Relaxed point defects in Y2ScO4 (Cmc21)

Each is one defect in a periodic cell, named by the atoms that it adds and removes. Nearby atoms may have rearranged, and its site needn't be the most stable one. Unless it was free, the lattice is the bulk crystal's, which may come from another functional.

One O vacancy (O39Sc10Y20), relaxed in r2SCAN:
69
Lattice="-7.9538 -5.3369 0 15.9076 0 0 0 0 10.5748" pbc="T T T"
O -4.798 -5.289 0.178
O -1.598 -5.27 0.17
O 1.598 -5.27 0.17
O 4.798 -5.289 0.178
Sc -1.574 -1.333 0.709
Sc 1.574 -1.333 0.709
Sc 4.769 -1.347 0.739
Sc 11.138 -1.347 0.739
Sc 7.954 -1.348 0.756
O -3.205 -2.83 1.237
O 0 -2.813 1.217
O 3.205 -2.83 1.237
O 6.322 -2.764 1.284
O 9.586 -2.764 1.284
Y -4.789 -4.07 2.516
Y -1.598 -4.056 2.495
Y 1.598 -4.056 2.495
Y 4.789 -4.07 2.516
Y 7.954 -4.07 2.522
O 1.597 -0.366 2.594
O 14.31 -0.366 2.594
O 4.768 -0.34 2.581
O 7.954 -0.34 2.586
O 11.14 -0.34 2.581
O -3.176 -3.107 4.041
O 0 -3.111 4.039
O 3.176 -3.107 4.041
O 6.34 -3.09 4.054
O 9.568 -3.09 4.054
Y -1.583 -1.443 4.524
Y 1.583 -1.443 4.524
Y 4.767 -1.437 4.504
Y 7.954 -1.439 4.515
Y 11.14 -1.437 4.504
O 0 -0.051 5.439
O 3.183 -0.066 5.424
O 6.363 -0.074 5.448
O 9.545 -0.074 5.448
O 12.724 -0.066 5.424
Sc -3.179 -4.036 6.027
Sc 0 -4.021 6.04
Sc 3.179 -4.036 6.027
Sc 6.354 -4.03 6.024
Sc 9.553 -4.03 6.024
O -1.599 -2.549 6.525
O 1.599 -2.549 6.525
O 4.761 -2.536 6.517
O 7.954 -2.54 6.523
O 11.146 -2.536 6.517
O -6.293 -4.984 7.844
O 6.293 -4.984 7.844
Y 3.17 -1.307 7.799
Y 6.355 -1.317 7.815
Y 9.553 -1.317 7.815
Y 12.738 -1.307 7.799
O -3.179 -5.022 7.861
O 0 -5.024 7.863
O 3.179 -5.022 7.861
Y 0 -1.211 7.908
O -1.642 -2.322 9.303
O 1.642 -2.322 9.303
O 4.771 -2.233 9.324
O 7.954 -2.227 9.329
O 11.136 -2.233 9.324
Y -3.226 -3.92 9.802
Y 0 -3.92 9.786
Y 3.226 -3.92 9.802
Y 6.43 -3.944 9.853
Y 9.477 -3.944 9.853
